Relaxed surfaces of Rh4Al2O9 (P-3c1)

Miller indices refer to the conventional cell with roughly a = 5.0 Å, c = 13.6 Å. A slab's termination, or an adsorbate's site, needn't be the most stable one. Unless it was free, the lattice is the bulk crystal's, which may come from another functional.

A (0001) slab (4 Al, 18 O and 8 Rh atoms), relaxed in r2SCAN:
30
Lattice="5.0147 0 0 -2.5074 4.3429 0 0 0 27.6041" pbc="T T F"
Rh 0 2.895 7.579
O 1.601 0.118 8.175
O 4.112 1.327 8.175
O 1.809 2.898 8.175
Al 0 0 9.118
Rh 2.507 1.448 9.366
O 3.566 0.024 10.396
O 0.746 1.243 10.396
O 3.211 3.076 10.396
Rh 0 2.895 11.301
Al 0 0 11.73
O -0.721 1.503 12.624
O 1.567 2.967 12.624
O -0.846 4.216 12.624
Rh 2.507 1.448 13.599
Rh 0 2.895 14.005
O 3.353 0.127 14.98
O 0.941 1.375 14.98
O 3.228 2.84 14.98
Al 0 0 15.874
Rh 2.507 1.448 16.303
O -0.703 1.267 17.208
O 1.762 3.1 17.208
O -1.058 4.319 17.208
Rh 0 2.895 18.239
Al 0 0 18.486
O 0.698 1.445 19.429
O -1.605 3.016 19.429
O 0.907 4.225 19.429
Rh 2.507 1.448 20.025

A (01-12) slab (12 Al, 54 O and 24 Rh atoms), relaxed in r2SCAN:
90
Lattice="5.0147 0 0 0 16.1909 0 0 0 24.0702" pbc="T T F"
O 0.734 1.856 7.237
O 1.773 9.952 7.237
O 0.86 7.197 7.285
O 1.648 15.293 7.285
O 1.826 4.617 7.378
O 0.681 12.713 7.378
Rh 2.424 0.957 7.633
Rh 0.083 9.053 7.633
Rh 0.062 3.705 7.66
Rh 2.445 11.8 7.66
Al 2.35 6.335 7.838
Al 0.158 14.431 7.838
O 3.425 7.805 8.247
O 4.097 15.901 8.247
O 3.439 2.593 8.376
O 3.932 5.263 8.351
O 4.084 10.689 8.376
O 3.59 13.359 8.351
Rh 4.991 1.383 9.034
Al 2.526 4.085 9.043
Rh 2.531 9.478 9.034
Al 4.996 12.181 9.043
Rh 4.994 6.788 9.085
Rh 2.529 14.883 9.085
O 0.821 3.247 9.443
O 1.687 11.343 9.443
O 1.786 0.532 9.52
O 1.739 5.871 9.52
O 0.721 8.628 9.52
O 0.768 13.966 9.52
O 3.217 4.136 10.838
O 4.305 12.231 10.838
O 4.149 1.406 10.919
O 3.373 9.502 10.919
O 4.271 6.886 10.987
O 3.252 14.981 10.987
Al 2.537 0.573 11.321
Rh 4.998 3.281 11.297
Rh 2.495 5.992 11.345
Al 4.985 8.668 11.321
Rh 2.524 11.377 11.297
Rh 0.013 14.087 11.345
O 1.577 2.078 11.971
O 1.413 7.542 12.035
O 0.93 10.174 11.971
O 1.094 15.638 12.035
O 0.93 4.911 12.099
O 1.577 13.006 12.099
Rh 0.013 0.998 12.725
Al 4.985 6.417 12.75
Rh 2.495 9.093 12.725
Al 2.537 14.512 12.75
Rh 2.524 3.708 12.773
Rh 4.998 11.803 12.773
O 3.252 0.104 13.083
O 4.271 8.199 13.083
O 4.305 2.854 13.233
O 3.373 5.583 13.151
O 3.217 10.949 13.233
O 4.149 13.679 13.151
O 0.768 1.119 14.55
O 1.739 9.214 14.55
O 1.687 3.742 14.627
O 0.721 6.457 14.55
O 0.821 11.837 14.627
O 1.786 14.552 14.55
Rh 2.529 0.202 14.985
Al 4.996 2.904 15.028
Rh 2.531 5.606 15.036
Rh 4.994 8.297 14.985
Al 2.526 11 15.028
Rh 4.991 13.702 15.036
O 3.59 1.726 15.719
O 4.084 4.396 15.694
O 3.932 9.822 15.719
O 3.439 12.492 15.694
O 3.425 7.279 15.823
O 4.097 15.375 15.823
Al 0.158 0.654 16.232
Al 2.35 8.749 16.232
Rh 2.445 3.284 16.41
Rh 0.083 6.032 16.437
Rh 0.062 11.38 16.41
Rh 2.424 14.128 16.437
O 0.681 2.372 16.692
O 1.826 10.468 16.692
O 1.773 5.133 16.833
O 0.86 7.887 16.785
O 0.734 13.229 16.833
O 1.648 15.983 16.785

A (01-13) slab (16 Al, 72 O and 32 Rh atoms), relaxed in r2SCAN:
120
Lattice="5.0147 0 0 -2.5074 18.8799 0 0 0 28.2494" pbc="T T F"
O 3.799 4.625 7.359
O 4.394 1.71 7.764
Al -0.005 3.426 7.898
O 1.118 4.971 8.025
Rh 2.625 0.86 8.224
O 0.762 17.839 8.182
O 1.556 2.562 8.547
Rh -0.201 6.163 8.489
Rh 2.453 17.039 8.741
O 1.666 15.157 8.765
Rh 2.581 4.312 8.986
O -1.533 18.797 9.136
O 3.163 6.171 9.326
O 0.671 12.647 9.339
Al 0.066 1.502 9.512
Al 0.167 14.422 9.464
O 4.317 3.355 9.619
O -0.902 15.938 9.591
O 1.732 9.901 9.742
Rh 2.425 11.799 9.794
Rh 0.005 17.729 10.035
O 3.37 0.754 10.062
O 0.764 7.16 10.182
O -1.432 13.457 10.179
Rh 0.017 9.095 10.269
Rh 2.536 15.101 10.61
O -0.954 10.849 10.721
O 1.81 16.992 10.679
O 1.762 4.618 10.863
Al 2.395 6.484 10.912
Al -0.034 12.445 11.077
O 0.749 1.897 11.228
O 3.384 8.038 11.201
O 0.768 14.293 11.205
Rh 0 3.815 11.397
Rh 2.492 9.801 11.602
O 1.665 11.711 11.629
O 3.913 5.449 11.835
Rh 2.508 1.135 11.873
O -0.844 18.1 11.897
Rh -0.054 7.13 12.135
O 0.694 9.03 12.205
O 3.439 2.889 12.327
Al 2.546 17.374 12.44
O -1.761 15.567 12.465
Al 2.496 4.496 12.691
O 1.732 6.317 12.676
O 4.089 0.083 12.784
O -0.713 12.842 12.831
Rh 0.016 14.758 12.977
Rh 0.009 1.843 13.211
O 0.85 3.759 13.254
O 3.366 10.176 13.427
Rh 2.52 12.091 13.442
O 1.099 16.408 13.373
O 1.802 1.102 13.827
Rh 0.02 18.069 13.76
O 1.579 13.841 13.924
O -0.738 7.61 13.972
Al -0.031 9.43 13.964
O 0.928 11.033 14.326
Al 2.538 15.444 14.285
O -1.769 17.264 14.277
O 3.212 4.892 14.422
Rh 2.487 6.805 14.49
Rh -0.013 12.783 14.808
O -0.859 14.698 14.822
O 1.408 8.465 14.876
O 4.165 2.235 14.995
Rh -0.009 4.15 15.039
Rh 2.491 10.115 15.272
O 3.22 12.032 15.418
O 0.925 5.911 15.465
Al 2.518 1.498 15.559
O 0.775 18.557 15.573
Al -0.039 7.5 15.81
O -0.746 9.307 15.784
O 1.575 3.105 15.922
O 1.813 15.843 16.044
Rh 2.562 17.744 16.115
O 1.102 0.545 16.415
Rh 2.507 4.859 16.376
O 3.351 6.774 16.353
O 0.843 13.163 16.62
Rh 0.015 15.073 16.647
Rh 0 2.179 16.853
O 4.266 4.097 17.021
O 1.739 10.581 17.044
O -0.877 16.836 17.049
Al 2.541 12.428 17.173
Al 0.112 18.39 17.337
O 3.252 1.376 17.386
O -1.554 14.025 17.529
O 0.697 7.882 17.57
Rh -0.029 9.772 17.639
Rh 2.49 15.779 17.98
O -1.075 11.417 18.07
O 1.744 17.714 18.067
O 1.644 5.24 18.187
Rh 2.502 7.144 18.214
Rh 0.082 13.075 18.455
O 0.775 14.973 18.508
O 0.698 2.639 18.63
Al -0.066 4.492 18.737
O 3.41 8.936 18.658
Al 2.341 10.452 18.785
O 1.837 12.227 18.91
O -0.655 18.702 18.924
O 4.041 6.077 19.114
Rh 2.434 1.682 19.264
Rh 0.055 7.835 19.509
O 0.842 9.717 19.484
O 3.459 3.432 19.703
Rh -2.306 18.711 19.761
Rh 2.389 5.134 20.026
O 1.746 7.035 20.068
O 3.897 1.023 20.224
Al 0.005 2.568 20.352
O 0.621 4.284 20.486
O 1.216 1.369 20.891

A (01-11) slab (12 Al, 54 O and 24 Rh atoms), relaxed in r2SCAN with the first 34 atoms held:
90
Lattice="5.0147 0 0 -2.5074 14.3375 0 0 0 27.2807" pbc="T T F"
O 3.235 2.897 11.309
Rh 0 1.944 11.556
Al 0 11.126 11.675
O 1.663 10.232 11.833
O 1.571 0.607 11.91
Rh 2.507 4.576 12.238
O -0.716 5.511 12.159
Rh 2.507 13.707 12.374
O 0.716 12.773 12.453
O 0.936 3.339 12.702
O 3.351 8.052 12.779
Al 0 7.158 12.937
Rh 2.507 2.002 13.056
O 4.288 1.05 13.303
O 1.431 5.886 13.341
O -0.727 10.723 13.378
Rh 2.507 9.771 13.625
Al 0 4.615 13.745
O 3.351 3.721 13.902
O 0.936 8.434 13.979
O -1.792 13.338 14.229
Rh 0 12.403 14.308
Rh 2.507 7.196 14.443
O -0.716 6.262 14.522
O 1.663 1.541 14.848
O 1.571 11.166 14.771
Al 0 0.647 15.006
Rh 0 9.828 15.126
O 0.727 4.212 15.448
O 3.235 8.876 15.373
O 1.076 13.713 15.41
Rh 2.507 3.26 15.695
Al 2.507 12.442 15.814
O -0.844 11.547 15.972
O 0.711 1.672 7.187
Rh 2.279 0.579 7.405
O 1.396 13.801 7.681
Rh 0.069 3.312 8.139
O 1.844 4.272 8.077
Rh -0.174 12.647 8.272
O -1.591 11.487 8.437
O 3.468 2.1 8.518
O 0.858 6.774 8.654
Rh -0.088 0.704 8.843
Al 2.365 5.811 8.953
O 3.955 4.642 9.196
O 1.811 9.377 9.285
O -0.933 14.039 9.386
Rh 0.08 8.467 9.459
Al 2.534 3.323 9.558
O 0.851 2.414 9.747
O 3.432 7.119 9.759
Rh 2.546 11.086 10.08
O 0.771 12.072 10.052
Rh -0.006 5.919 10.295
O 1.758 4.934 10.456
O -0.914 9.863 10.616
O 4.131 0.249 10.7
Rh 2.52 8.538 10.948
Al -0.003 13.664 10.93
O 0.725 7.594 11.186
O -1.414 12.358 11.308
O 4.086 1.919 16.063
O 1.75 6.837 16.232
Rh 2.522 0.678 16.45
Rh -0.009 5.849 16.385
O -1.755 14.052 16.584
O 3.409 4.662 16.892
O 0.851 9.368 16.932
Al 2.552 8.446 17.113
Rh -0.059 3.353 17.334
O 1.719 2.35 17.431
O -1.07 7.14 17.496
O 1.838 12.069 17.583
Al 2.343 5.966 17.749
Rh 0.014 11.054 17.799
O 0.816 5.041 18.064
O -1.547 9.738 18.139
O 3.38 0.241 18.23
Rh 0.084 8.466 18.55
Rh -2.38 13.695 18.481
O 1.849 7.534 18.606
Al 2.669 1.853 18.889
O 4.076 2.826 19.042
O -0.9 12.397 18.998
Rh 2.458 11.095 19.312
O 0.754 10.153 19.423
Al 0.175 13.632 19.637
O 1.662 0.719 19.874
O 1.695 12.889 20.139
